Relaxed structures: Sb2Te2Se on GaSe

In the stack, the two sheets are strained by up to about 3% to share a cell.

The stack (Ga8Sb6Se11Te6), relaxed in r2SCAN+rVV10:
31
Lattice="7.3779 0 0 -3.6889 6.3894 0 0 0 29.4133" pbc="T T F"
Se 0.002 2.13 6.973
Se 3.69 2.13 6.968
Se -1.844 5.323 6.97
Se 1.843 5.326 6.971
Ga 3.686 0.002 8.163
Ga 1.849 3.197 8.162
Ga 5.533 3.193 8.163
Ga 3.689 6.387 8.161
Ga 3.681 0.006 10.597
Ga 1.857 3.198 10.593
Ga 5.53 3.192 10.595
Ga 3.69 6.383 10.592
Se 0.012 2.128 11.773
Se 3.691 2.131 11.805
Se -1.849 5.317 11.793
Se 1.836 5.332 11.785
Te 2.778 0.181 15.399
Te -0.942 2.303 15.414
Te 2.782 4.416 15.404
Sb 0.311 0.167 17.121
Sb 3.999 2.301 17.111
Sb 0.308 4.432 17.12
Se 5.233 0.162 18.89
Se 1.528 2.301 18.889
Se -2.144 4.438 18.885
Sb 2.769 0.171 20.662
Sb -0.917 2.298 20.661
Sb 2.768 4.429 20.662
Te 0.309 0.17 22.368
Te 3.998 2.299 22.37
Te 0.31 4.43 22.367
